Relaxed structures: R-3m CdCN2(01-12) on Pm-3m RbHgF3(110)

3 cells of CdCN2(01-12) on 2 of RbHgF3(110), with [20-2-1] along [1-10]; the film is strained by +4.7% and −0.8% in the plane and −1.3% along its normal. The learned potential PET-MAD placed the film on the substrate, for up to three pairs of terminations. DFT then relaxed up to 6 Å on each side of the interface, with the rest of the substrate held and the rest of the film rigid, and the same atoms of each slab alone.

The interface (21 C, 21 Cd, 42 F, 14 Hg, 42 N and 14 Rb atoms), relaxed in r2SCAN+rVV10:
154
Lattice="0 6.4057 0 -9.059 0 0 0 0 53.76" pbc="T T F"
F -6.796 4.696 6.827
F -2.267 4.696 6.827
Hg -6.794 2.96 7.963
Hg -2.264 2.96 7.963
Rb -9.056 5.846 8.091
Rb -4.527 5.846 8.091
F -9.056 2.865 8.47
F -4.527 2.865 8.47
F -6.791 1.02 8.857
F -2.261 1.02 8.857
F -6.807 4.531 9.828
F -2.278 4.531 9.828
Hg -6.794 0.031 11.011
Hg -2.264 0.031 11.011
F -9.058 0.178 11.136
F -4.528 0.178 11.136
Rb -4.537 3.275 11.259
Rb -0.008 3.275 11.259
F -6.794 1.601 12.656
F -2.265 1.601 12.656
F -6.794 4.804 12.656
F -2.265 4.804 12.656
Rb -4.529 0 14.257
Rb 0 0 14.257
Hg -6.794 3.203 14.257
F -4.529 3.203 14.257
Hg -2.265 3.203 14.257
F 0 3.203 14.257
F -6.794 1.601 15.859
F -2.265 1.601 15.859
F -6.794 4.804 15.859
F -2.265 4.804 15.859
Hg -6.794 0 17.46
F -4.529 0 17.46
Hg -2.265 0 17.46
F 0 0 17.46
Rb -4.529 3.203 17.46
Rb 0 3.203 17.46
F -6.794 1.601 19.062
F -2.265 1.601 19.062
F -6.794 4.804 19.062
F -2.265 4.804 19.062
Rb -4.529 0 20.663
Rb 0 0 20.663
Hg -6.794 3.203 20.663
F -4.529 3.203 20.663
Hg -2.265 3.203 20.663
F 0 3.203 20.663
F -6.794 1.601 22.265
F -2.265 1.601 22.265
F -6.794 4.804 22.265
F -2.265 4.804 22.265
F -4.494 0.117 23.615
Rb -4.468 3.066 23.671
Rb -0.04 3.21 23.676
F -0.019 6.241 23.812
Hg -6.758 6.353 23.873
Hg -2.285 6.387 23.91
F -6.231 4.58 25.198
F -2.557 4.454 25.378
F -6.671 1.458 25.548
F -2.428 1.552 25.499
F -8.981 3.147 26.494
Rb -0.047 0.316 26.617
Rb -4.575 6.359 26.831
Hg -6.834 3.23 26.995
Hg -2.256 3.496 27.213
F -4.825 2.653 27.697
F -7.278 5.223 27.843
F -2.142 6.066 28.093
N -2.125 3.007 29.239
N -8.357 0.898 29.669
C -1.446 3.882 29.843
N -5.089 5.147 29.792
Cd -1.573 0.725 29.928
C -7.662 1.851 29.981
Cd -4.57 2.928 29.969
Cd -7.459 5.141 30.034
C -4.481 6.144 30.112
N -6.936 2.812 30.292
N -3.864 0.772 30.433
N -0.805 4.694 30.458
N -1.338 0.991 32.259
N -4.376 3.158 32.319
N -7.41 5.277 32.342
Cd -3.698 0.908 32.736
C -0.679 1.919 32.723
Cd -6.74 3.014 32.687
Cd -0.698 5.133 32.742
C -3.714 4.096 32.751
C -6.745 6.221 32.765
N -6.083 0.762 33.182
N -0.026 2.853 33.187
N -3.044 5.034 33.182
N -3.506 1.125 35.025
N -6.525 3.26 35.025
N -0.486 5.395 35.025
Cd -5.904 1.012 35.495
C -2.887 2.079 35.496
Cd -8.924 3.148 35.495
C -5.906 4.214 35.496
Cd -2.885 5.283 35.495
C -8.926 6.349 35.496
N -8.305 0.896 35.967
N -2.265 3.031 35.967
N -5.285 5.166 35.967
N -5.693 1.234 37.809
N -8.713 3.369 37.809
N -2.674 5.504 37.809
C -2.055 0.053 38.281
Cd -8.092 1.121 38.28
C -5.074 2.188 38.281
Cd -2.053 3.257 38.28
C -8.094 4.323 38.281
Cd -5.072 5.392 38.28
N -1.433 1.005 38.751
N -4.453 3.14 38.751
N -7.473 5.275 38.751
N -7.881 1.343 40.594
N -1.842 3.478 40.594
N -4.861 5.613 40.594
C -4.242 0.162 41.065
Cd -1.221 1.231 41.064
C -7.262 2.297 41.065
Cd -4.24 3.366 41.064
C -1.223 4.432 41.065
Cd -7.26 5.501 41.064
N -3.621 1.114 41.535
N -6.641 3.249 41.535
N -0.601 5.384 41.535
N -1.065 1.478 43.39
N -4.085 3.613 43.39
N -7.105 5.748 43.39
C -6.436 0.294 43.783
C -0.397 2.429 43.783
C -3.417 4.565 43.783
Cd -3.415 1.363 43.86
Cd -6.434 3.498 43.86
Cd -0.395 5.633 43.86
N -5.769 1.243 44.177
N -8.789 3.378 44.177
N -2.749 5.513 44.177
N -3.312 1.509 46.262
N -6.332 3.645 46.262
N -0.292 5.78 46.262
Cd -5.684 1.357 46.508
Cd -8.704 3.492 46.508
Cd -2.664 5.627 46.508
C -8.658 0.354 46.586
C -2.619 2.489 46.586
C -5.638 4.624 46.586
N -7.976 1.316 46.887
N -1.937 3.451 46.887
N -4.957 5.586 46.887

The strained slab of R-3m CdCN2(01-12) alone (21 C, 21 Cd and 42 N atoms), relaxed in r2SCAN+rVV10:
84
Lattice="0 6.4057 0 -9.059 0 0 0 0 30.24" pbc="T T F"
N -8.215 0.908 6.503
N -2.176 3.043 6.503
N -5.196 5.178 6.503
C -7.535 1.869 6.821
C -1.496 4.004 6.821
C -4.516 6.139 6.821
Cd -1.449 0.868 6.9
Cd -4.468 3.004 6.9
Cd -7.488 5.139 6.9
N -3.824 0.711 7.157
N -6.843 2.847 7.157
N -0.804 4.981 7.157
N -1.358 0.994 9.205
N -4.377 3.129 9.205
N -7.397 5.264 9.205
Cd -3.711 0.873 9.55
Cd -6.73 3.008 9.55
Cd -0.691 5.143 9.55
C -0.69 1.941 9.609
C -3.709 4.076 9.609
C -6.729 6.211 9.609
N -6.06 0.755 10.008
N -0.02 2.89 10.008
N -3.04 5.026 10.008
N -3.508 1.113 11.865
N -6.528 3.249 11.865
N -0.489 5.384 11.865
Cd -5.907 1.001 12.335
C -2.889 2.067 12.336
Cd -8.927 3.136 12.335
C -5.909 4.202 12.336
Cd -2.888 5.271 12.335
C -8.929 6.338 12.336
N -8.308 0.884 12.807
N -2.268 3.019 12.807
N -5.288 5.154 12.807
N -5.696 1.222 14.649
N -8.716 3.357 14.649
N -2.676 5.493 14.649
C -2.058 0.041 15.12
Cd -8.095 1.11 15.12
C -5.077 2.176 15.12
Cd -2.056 3.245 15.12
C -8.097 4.311 15.12
Cd -5.075 5.38 15.12
N -1.436 0.993 15.591
N -4.456 3.128 15.591
N -7.476 5.263 15.591
N -7.884 1.331 17.434
N -1.844 3.466 17.434
N -4.864 5.602 17.434
C -4.245 0.15 17.905
Cd -1.224 1.219 17.904
C -7.265 2.285 17.905
Cd -4.243 3.354 17.904
C -1.225 4.42 17.905
Cd -7.263 5.489 17.904
N -3.624 1.102 18.375
N -6.644 3.237 18.375
N -0.604 5.372 18.375
N -1.068 1.466 20.23
N -4.088 3.601 20.23
N -7.108 5.736 20.23
C -6.439 0.282 20.623
C -0.4 2.418 20.623
C -3.42 4.553 20.623
Cd -3.418 1.351 20.7
Cd -6.437 3.486 20.7
Cd -0.398 5.622 20.7
N -5.772 1.231 21.017
N -8.791 3.366 21.017
N -2.752 5.502 21.017
N -3.315 1.498 23.102
N -6.335 3.633 23.102
N -0.295 5.768 23.102
Cd -5.687 1.345 23.348
Cd -8.707 3.48 23.348
Cd -2.667 5.615 23.348
C -8.661 0.342 23.426
C -2.621 2.477 23.426
C -5.641 4.612 23.426
N -7.979 1.304 23.727
N -1.94 3.439 23.727
N -4.96 5.575 23.727
